Relaxed point defects in Mg2PtO4 (P1)

Each is one defect in a periodic cell, named by the atoms that it adds and removes. Nearby atoms may have rearranged, and its site needn't be the most stable one. Unless it was free, the lattice is the bulk crystal's, which may come from another functional.

Pt in place of one O atom (Mg32O63Pt17, charge -4), loosely relaxed in r2SCAN:
112
Lattice="-6.0198 -5.9118 -8.4796 0.0098 -12.01 0.0351 -6.1825 5.9004 8.4826" pbc="T T T"
O -6.188 -16.418 -6.383
O -6.207 -10.381 -6.357
Mg -7.488 -11.901 -6.276
Mg -7.483 -14.861 -6.183
O -6.116 -13.393 -6.203
Mg -7.58 -8.871 -6.239
O -6.242 -7.368 -6.21
Mg -7.603 -5.91 -6.234
Mg -4.611 -10.435 -5.275
Mg -4.619 -4.434 -5.262
Mg -6.119 -13.344 -4.167
O -7.681 -8.781 -4.178
Mg -6.153 -7.372 -4.213
Pt -3.083 -7.408 -4.209
O -7.699 -5.993 -4.162
O -7.623 -14.767 -4.129
Pt -9.137 -13.4 -4.148
Pt -3.104 -13.386 -4.101
O -7.666 -12.003 -4.139
O -4.631 -8.793 -4.097
O -4.579 -6.003 -4.111
O -4.629 -14.788 -4.017
O -4.579 -11.963 -4.009
Mg -7.686 -10.373 -3.058
Mg -7.686 -4.364 -3.075
O -3.195 -7.404 -2.183
O -9.311 -13.42 -2.138
O -3.203 -13.319 -2.063
Pt -4.596 -8.856 -2.06
O -9.331 -7.516 -2.142
O -6.002 -7.403 -2.102
Mg -4.647 -5.856 -2.122
O -6.012 -13.388 -1.975
Mg -4.697 -11.852 -1.969
O -9.363 -10.476 -1.951
O -9.325 -4.417 -1.962
O -6.004 -4.288 -1.961
O -3.196 -4.325 -1.981
Pt -4.595 -2.812 -2.014
O -3.205 -10.376 -1.947
O -6.063 -10.261 -1.795
Mg -1.494 -7.492 -1.125
Mg -7.626 -7.545 -0.95
Mg -7.729 -1.633 -0.995
Mg -1.565 -1.522 -0.997
O -4.183 -8.793 -0.115
O -4.619 -5.701 -0.085
O -10.221 -2.719 -0.129
O -4.141 -2.68 -0.068
O -10.85 -11.931 -0.015
O -10.77 -9.136 -0.024
O -10.853 -5.82 -0.041
Pt -9.3 -10.618 0.096
Pt -0.084 -10.513 0.089
Pt -3.046 -10.401 0.108
O -1.503 -9.088 0.122
Pt -9.282 -4.525 0.097
Pt -6.209 -4.542 0.071
Pt -3.081 -4.404 0.075
Pt -0.094 -4.443 0.08
O -7.912 -0.028 0.107
O -1.594 -11.853 0.162
O -4.659 -11.617 0.169
O -7.92 -9.203 0.223
O -2.103 -6.211 0.176
O -7.716 -3.246 0.155
O -1.553 -3.075 0.172
Pt -6.282 -10.352 0.303
O -8.415 -6.311 0.263
Mg -3.68 -7.131 0.785
Mg -10.709 -7.357 1.211
Mg -10.811 -1.48 1.269
Mg -4.677 -1.343 1.265
Pt -5.952 -7.855 1.421
O -2.957 -10.435 2.111
O -6.334 -4.759 2.096
O -9.194 -4.517 2.111
O -3.006 -4.486 2.081
O -9.248 1.332 2.064
Mg -7.913 -6.047 2.174
Mg -7.688 -3.064 2.21
O -6.315 -1.582 2.21
Mg -7.734 -0.145 2.177
O -9.15 -1.578 2.288
O -3.025 -1.438 2.306
O -6.444 1.419 2.261
Mg -7.961 -9.194 2.37
O -9.197 -7.619 2.414
O -2.846 -7.499 2.4
Mg -4.654 -4.607 3.118
Mg -4.648 1.507 3.135
Mg -6.214 -1.484 4.206
O -7.799 -8.888 4.324
O -7.761 -6.165 4.251
O -4.69 -6.158 4.337
O -7.769 -2.903 4.257
Pt -3.147 -1.478 4.3
O -7.781 -0.139 4.281
O -4.656 -0.093 4.333
O -4.679 -8.897 4.385
Mg -6.246 -7.535 4.352
O -4.643 -2.924 4.38
Mg -7.812 -4.517 5.319
Mg -7.752 1.501 5.372
O -6.062 -1.558 6.301
O -6.11 -7.553 6.4
Mg -4.752 -6.072 6.367
Pt -4.72 -3.051 6.391
Mg -4.728 -0.013 6.372
Pt -4.68 3.022 6.414
O -6.15 -4.529 6.501
O -6.098 1.546 6.5

Pt in place of one O atom (Mg32O63Pt17, charge +1, atomic moments summing to 0.8 μB), loosely relaxed in r2SCAN:
112
Lattice="-6.0198 -5.9118 -8.4796 0.0098 -12.01 0.0351 -6.1825 5.9004 8.4826" pbc="T T T"
O -6.173 -16.407 -6.375
O -6.248 -13.4 -6.364
O -6.176 -10.406 -6.409
Mg -7.568 -14.874 -6.26
Mg -7.633 -8.887 -6.225
O -6.337 -7.404 -6.213
Mg -7.634 -5.911 -6.234
Mg -4.529 -10.445 -5.307
Mg -4.529 -4.403 -5.3
Mg -6.012 -13.282 -4.463
O -7.662 -11.976 -4.264
Pt -3.05 -7.399 -4.269
O -7.696 -8.786 -4.182
Mg -6.174 -7.376 -4.223
O -7.716 -5.992 -4.182
O -4.561 -6.03 -4.203
O -4.585 -14.774 -4.061
Pt -9.125 -13.354 -4.143
Pt -3.045 -13.395 -4.141
O -4.548 -11.995 -4.098
O -4.567 -8.802 -4.11
O -7.569 -14.692 -4.049
Mg -7.704 -10.402 -3.104
Mg -7.69 -4.4 -3.071
O -3.183 -7.477 -2.242
Mg -4.585 -5.942 -2.175
O -3.257 -13.453 -2.08
Mg -4.631 -11.935 -2.103
Pt -4.608 -8.93 -2.098
O -9.313 -7.461 -2.115
O -5.96 -7.448 -2.134
Pt -4.681 -2.922 -2.076
Pt -6.891 -1.711 -2.12
O -3.22 -10.433 -1.956
O -6 -4.49 -1.971
O -3.156 -4.49 -1.978
Pt -10.679 -2.927 -2.032
O -9.252 -1.418 -2.01
O -9.318 -10.416 -1.909
O -6.021 -10.389 -1.947
O -9.313 -4.449 -1.924
Mg -7.602 -7.517 -1.092
Mg -1.508 -7.492 -1.11
Mg -1.537 -1.509 -1.104
O -4.639 -11.811 0.023
O -10.749 -9.095 0.007
O -4.609 -9.092 -0.019
O -4.586 -5.861 -0.015
O -10.751 -5.843 -0.001
Pt -3.084 -4.487 0.044
O -4.639 -3.156 -0.017
O -10.693 -3.106 0.042
Mg -8.408 -1.489 0.011
O -10.696 -11.818 0.077
O -1.576 -11.815 0.107
Pt -3.091 -10.481 0.083
Pt -0.06 -10.472 0.099
Pt -9.195 -10.423 0.143
Pt -6.145 -10.442 0.118
O -1.585 -9.131 0.094
O -7.676 -5.882 0.131
O -1.564 -5.81 0.057
Pt -9.195 -4.552 0.127
Pt -6.141 -4.55 0.095
Pt -0.055 -4.467 0.073
O -1.583 -3.125 0.1
O -7.681 -11.715 0.227
O -7.671 -9.092 0.162
O -7.682 -3.263 0.236
Mg -10.753 -7.421 1.26
Mg -4.683 -7.407 1.324
Mg -4.73 -1.431 1.256
Mg -10.925 -1.352 1.384
O -2.987 -4.499 2.049
O -9.065 -10.455 2.137
O -6.211 -10.453 2.124
O -2.96 -10.457 2.09
O -6.21 -4.553 2.103
O -9.065 -4.544 2.121
O -9.096 -1.477 2.075
Mg -1.581 -5.99 2.184
O -6.366 -1.494 2.195
Mg -7.643 -8.945 2.297
O -9.119 -7.488 2.327
O -6.284 -7.505 2.291
O -3.013 -7.498 2.344
Mg -7.638 -6.047 2.29
Mg -7.602 -3.063 2.314
O -3.075 -1.47 2.282
Mg -7.612 0.077 2.309
Mg -4.565 -4.545 3.198
Mg -4.577 1.485 3.185
Mg -6.199 -1.47 4.234
O -7.73 -8.867 4.333
Mg -6.186 -7.48 4.3
O -7.74 -6.132 4.348
O -7.736 -2.878 4.28
Pt -3.155 -1.475 4.296
O -7.759 -0.124 4.285
O -4.659 -0.088 4.345
O -4.61 -6.104 4.4
O -4.646 -2.898 4.416
O -4.578 -8.882 4.486
Mg -7.765 1.521 5.349
Mg -7.779 -4.481 5.366
O -6.06 -1.54 6.348
Mg -4.713 -0.031 6.349
O -6.018 -7.544 6.437
Mg -4.704 -6.014 6.405
Pt -4.698 -3.015 6.42
O -6.105 -4.491 6.524
O -6.073 1.535 6.497

Pt in place of one O atom (Mg32O63Pt17, charge -1, atomic moments summing to 0.9 μB), loosely relaxed in r2SCAN:
112
Lattice="-6.0198 -5.9118 -8.4796 0.0098 -12.01 0.0351 -6.1825 5.9004 8.4826" pbc="T T T"
Pt -6.002 -16.415 -8.365
O -6.176 -10.42 -6.395
Mg -4.731 -6.398 -6.434
O -5.98 -4.512 -6.385
Mg -7.508 -14.85 -6.163
O -6.181 -13.39 -6.185
Mg -7.578 -11.912 -6.212
Mg -7.588 -8.879 -6.219
O -6.303 -7.386 -6.164
Mg -7.643 -5.926 -6.209
Mg -4.529 -10.396 -5.301
Mg -4.393 -4.115 -5.187
Pt -3.041 -7.378 -4.27
O -4.539 -5.946 -4.318
Mg -6.122 -13.283 -4.205
O -7.686 -12.013 -4.157
O -7.689 -8.82 -4.151
Mg -6.202 -7.416 -4.171
O -7.595 -14.747 -4.128
Pt -9.142 -13.418 -4.115
Pt -3.05 -13.371 -4.124
O -4.58 -8.761 -4.089
O -7.718 -6.003 -4.144
O -4.528 -11.945 -4.038
O -4.64 -14.643 -3.931
Mg -7.721 -4.336 -3.079
Mg -7.625 -10.429 -3.03
O -3.122 -7.298 -2.248
Mg -4.607 -5.825 -2.197
Mg -4.444 -11.753 -2.059
Pt -4.487 -8.788 -2.052
O -9.295 -7.511 -2.107
O -5.921 -7.364 -2.126
O -9.425 -1.564 -2.066
O -3.2 -13.355 -2.047
O -9.329 -10.501 -1.962
O -5.865 -10.257 -1.985
O -9.369 -4.521 -1.978
O -3.19 -4.429 -1.979
Pt -4.732 -2.731 -1.961
O -3.058 -10.26 -1.929
O -6.042 -4.313 -1.949
Mg -7.558 -7.596 -1.07
Mg -1.526 -7.499 -1.065
Pt -6.607 -1.031 -1.141
Mg -1.505 -1.5 -1.018
O -4.088 -8.682 -0.069
O -10.711 -3.216 -0.058
Pt -6.044 -10.525 0.04
O -10.672 -9.12 0.003
O -10.796 -5.934 -0.024
O -4.636 -5.788 -0.002
Mg -9.233 -1.747 0.04
O -10.715 -11.959 0.067
O -4.392 -11.694 0.062
Pt -9.182 -10.596 0.065
Pt -2.942 -10.331 0.119
O -7.667 -9.268 0.066
O -7.658 -5.904 0.096
O -1.602 -5.829 0.11
Pt -9.228 -4.628 0.071
Pt -6.18 -4.5 0.1
Pt -3.106 -4.47 0.064
Pt -0.079 -4.527 0.078
O -4.646 -3.115 0.054
O -1.57 -3.145 0.127
O -8.062 -0.225 0.107
O -1.525 -11.815 0.167
O -1.363 -9.055 0.197
O -7.795 -3.238 0.164
Mg -4.741 -1.357 1.22
Mg -10.776 -7.445 1.295
Mg -4.629 -7.38 1.321
O -9.115 1.369 2.042
O -6.205 -10.599 2.057
O -2.87 -10.426 2.124
O -9.087 -4.623 2.073
O -6.247 -4.592 2.106
O -2.979 -4.494 2.071
Mg -7.616 -9.072 2.215
O -6.295 -7.581 2.213
Mg -7.646 -6.109 2.24
O -9.198 -1.552 2.153
O -6.322 -1.591 2.231
Mg -7.596 -0.077 2.153
O -9.132 -7.593 2.335
Mg -7.645 -3.072 2.258
O -3.074 -1.469 2.289
O -2.978 -7.47 2.373
Mg -4.573 1.435 3.118
Mg -4.577 -4.568 3.19
Mg -6.208 -7.543 4.233
O -7.774 -2.89 4.248
Mg -6.207 -1.498 4.218
O -7.742 -0.124 4.199
O -7.799 -8.929 4.265
O -7.713 -6.148 4.291
Pt -3.151 -1.502 4.305
O -4.653 -0.123 4.33
O -4.63 -8.939 4.403
O -4.659 -6.152 4.361
O -4.646 -2.935 4.415
Mg -7.714 -4.49 5.321
Mg -7.801 1.477 5.336
O -6.073 -1.61 6.337
Mg -4.742 -0.103 6.337
O -6.114 4.381 6.316
Mg -4.747 -6.102 6.354
Pt -4.681 -3.064 6.419
Pt -4.763 2.879 6.365
O -6.091 -4.535 6.538
O -6.163 1.387 6.495

Pt in place of one O atom (Mg32O63Pt17, charge -3, atomic moments summing to 0.9 μB), loosely relaxed in r2SCAN:
112
Lattice="-6.0198 -5.9118 -8.4796 0.0098 -12.01 0.0351 -6.1825 5.9004 8.4826" pbc="T T T"
O -6.18 -16.408 -6.38
O -6.198 -10.37 -6.359
Mg -7.479 -14.853 -6.159
O -6.123 -13.375 -6.169
Mg -7.48 -11.881 -6.185
Mg -7.587 -8.845 -6.218
O -6.247 -7.359 -6.199
Mg -7.606 -5.895 -6.223
Mg -4.594 -10.431 -5.256
Mg -4.607 -4.427 -5.265
O -7.675 -8.78 -4.168
Mg -6.151 -7.36 -4.202
Pt -3.086 -7.407 -4.22
O -7.709 -5.994 -4.155
O -7.619 -14.761 -4.1
Pt -9.134 -13.402 -4.117
Pt -3.093 -13.384 -4.11
Mg -6.105 -13.342 -4.138
O -7.663 -12 -4.1
O -4.634 -8.792 -4.081
O -4.569 -5.993 -4.114
O -4.617 -14.785 -4.012
O -4.563 -11.956 -4.005
Mg -7.705 -4.371 -3.064
Mg -7.681 -10.359 -3.034
O -3.183 -7.37 -2.186
O -9.347 -13.487 -2.09
O -3.192 -13.309 -2.074
O -9.333 -7.534 -2.144
O -5.987 -7.379 -2.099
Mg -4.647 -5.832 -2.128
O -5.986 -13.363 -1.98
Mg -4.671 -11.827 -1.968
O -9.368 -10.496 -1.958
Pt -4.58 -8.829 -2.039
O -9.375 -4.46 -1.97
O -6.008 -4.263 -1.968
O -3.186 -4.299 -1.979
Pt -4.585 -2.797 -2.007
O -3.188 -10.346 -1.933
O -6.045 -10.237 -1.789
Mg -1.491 -7.514 -1.144
Mg -7.615 -7.561 -0.971
Mg -7.677 -1.624 -1.024
Mg -1.571 -1.494 -0.999
O -4.137 -8.722 -0.099
O -4.592 -5.647 -0.077
O -10.593 -2.943 -0.069
O -4.133 -2.65 -0.065
O -10.851 -11.945 -0.017
O -10.767 -9.147 -0.023
O -10.882 -5.886 -0.038
Pt -9.297 -10.627 0.085
Pt -0.079 -10.514 0.093
Pt -3.044 -10.366 0.121
O -1.483 -9.071 0.139
Pt -9.326 -4.58 0.085
Pt -6.21 -4.502 0.057
Pt -0.116 -4.481 0.09
Pt -3.073 -4.35 0.071
O -7.799 -3.264 0.115
O -7.905 -0.033 0.086
O -1.607 -11.836 0.171
O -4.645 -11.595 0.177
O -7.919 -9.209 0.207
O -8.368 -6.298 0.234
O -1.964 -6.102 0.161
O -1.523 -3.057 0.182
Pt -6.261 -10.331 0.3
Mg -3.615 -7.06 0.789
Mg -10.726 -7.41 1.236
Mg -10.825 -1.459 1.281
Mg -4.678 -1.323 1.273
Pt -5.902 -7.869 1.395
O -2.948 -10.411 2.124
O -6.331 -4.768 2.072
O -9.204 -4.551 2.091
O -2.997 -4.472 2.079
O -9.241 1.325 2.054
Mg -7.894 -6.067 2.161
Mg -7.703 -3.079 2.191
O -6.329 -1.602 2.182
Mg -7.735 -0.152 2.157
Mg -7.943 -9.195 2.349
O -9.161 -1.598 2.27
O -3.025 -1.429 2.308
O -6.435 1.414 2.254
O -9.187 -7.625 2.401
O -2.838 -7.462 2.426
Mg -4.656 -4.607 3.118
Mg -4.644 1.501 3.129
O -7.751 -6.164 4.235
O -7.782 -2.915 4.237
Mg -6.222 -1.503 4.182
O -7.789 -8.888 4.303
Mg -6.243 -7.534 4.329
O -4.688 -6.165 4.341
Pt -3.151 -1.486 4.302
O -7.781 -0.151 4.255
O -4.666 -0.107 4.314
O -4.654 -8.902 4.406
O -4.646 -2.936 4.378
Mg -7.811 -4.521 5.311
Mg -7.777 1.491 5.328
O -6.069 -1.584 6.282
Mg -4.741 -0.06 6.345
O -6.126 -7.579 6.386
Mg -4.763 -6.088 6.369
Pt -4.719 -3.071 6.39
Pt -4.729 2.973 6.408
O -6.155 -4.543 6.503
O -6.141 1.495 6.495

Pt in place of one Mg atom (Mg31O64Pt17, charge +2), loosely relaxed in r2SCAN:
112
Lattice="-6.0198 -5.9118 -8.4796 0.0098 -12.01 0.0351 -6.1825 5.9004 8.4826" pbc="T T T"
O -6.178 -16.406 -6.369
O -6.184 -10.408 -6.384
O -6.252 -7.4 -6.254
Mg -7.575 -14.878 -6.213
O -6.24 -13.403 -6.209
Mg -7.578 -11.92 -6.218
Mg -7.594 -8.871 -6.22
Mg -7.593 -5.917 -6.227
Mg -4.542 -10.43 -5.288
Mg -4.546 -4.463 -5.311
O -7.679 -14.77 -4.163
Mg -6.134 -13.377 -4.204
Pt -3.088 -13.397 -4.158
O -7.692 -12.023 -4.15
O -7.674 -8.773 -4.192
Mg -6.138 -7.374 -4.233
Pt -3.059 -7.391 -4.179
O -7.697 -6.016 -4.174
Pt -9.136 -13.396 -4.144
O -4.549 -12.017 -4.098
O -4.563 -8.803 -4.051
O -4.566 -6.011 -4.122
O -4.553 -14.795 -4.035
Mg -7.697 -10.364 -3.106
Mg -7.712 -4.382 -3.127
O -9.317 -13.47 -2.074
O -5.986 -13.459 -2.079
O -3.213 -13.465 -2.093
Mg -4.647 -11.942 -2.078
Pt -4.619 -8.928 -2.053
O -9.337 -7.465 -2.11
O -5.982 -7.456 -2.097
O -3.214 -7.463 -2.11
Mg -4.64 -5.946 -2.123
Pt -4.633 -2.928 -2.062
O -6.029 -10.402 -1.953
O -9.351 -4.422 -1.953
O -6.037 -4.396 -1.971
O -3.235 -4.422 -1.958
O -9.324 -10.43 -1.943
O -3.226 -10.438 -1.943
Mg -7.638 -7.517 -1.104
Mg -1.527 -7.506 -1.051
Mg -7.618 -1.505 -1.045
Mg -1.577 -1.496 -1.003
O -4.631 -11.815 0.049
O -10.739 -9.119 0.023
O -4.636 -9.103 0.026
O -10.739 -5.833 0.027
O -4.636 -5.833 0.022
O -10.734 -3.118 0.003
O -4.646 -3.117 0
O -10.725 -11.83 0.054
O -7.683 -11.812 0.122
O -1.586 -11.811 0.126
Pt -9.198 -10.482 0.107
Pt -6.166 -10.478 0.105
Pt -3.096 -10.478 0.106
Pt -0.066 -10.477 0.113
O -7.686 -9.12 0.132
O -1.585 -9.134 0.136
O -7.69 -5.837 0.098
O -1.589 -5.812 0.108
Pt -9.209 -4.498 0.094
Pt -6.169 -4.494 0.086
Pt -3.109 -4.488 0.091
Pt -0.069 -4.484 0.1
O -7.695 -3.153 0.117
O -1.597 -3.142 0.124
Mg -10.804 -7.424 1.322
Mg -4.652 -7.418 1.296
Mg -10.793 -1.397 1.334
Mg -4.697 -1.41 1.297
O -9.089 -10.5 2.106
O -6.267 -10.471 2.11
O -2.979 -10.481 2.101
O -9.095 -4.499 2.088
O -6.272 -4.533 2.09
O -2.99 -4.5 2.086
Mg -7.706 -9.003 2.23
Mg -7.711 -5.986 2.216
Mg -7.669 -2.962 2.248
O -6.322 -1.496 2.228
Mg -7.67 -0.019 2.241
O -9.113 -7.49 2.316
O -6.31 -7.489 2.319
O -3.024 -7.479 2.335
O -9.121 -1.485 2.293
O -3.032 -1.473 2.292
Mg -4.62 1.399 3.132
Mg -4.622 -4.484 3.164
Mg -6.222 -1.472 4.246
O -7.713 -8.855 4.304
Pt -6.207 -7.485 4.323
O -7.726 -6.152 4.302
O -7.752 -2.883 4.275
Pt -3.147 -1.48 4.303
O -7.772 -0.107 4.29
O -4.691 -8.875 4.447
O -4.688 -6.126 4.38
O -4.652 -2.9 4.429
O -4.657 -0.098 4.37
Mg -7.779 -4.433 5.403
Mg -7.792 1.485 5.379
O -6.088 -7.546 6.392
Mg -4.684 -6.016 6.442
Pt -4.712 -3.025 6.431
O -6.082 -1.557 6.38
Mg -4.74 -0.05 6.368
Pt -4.703 2.968 6.448
O -6.107 -4.518 6.527
O -6.12 1.51 6.517
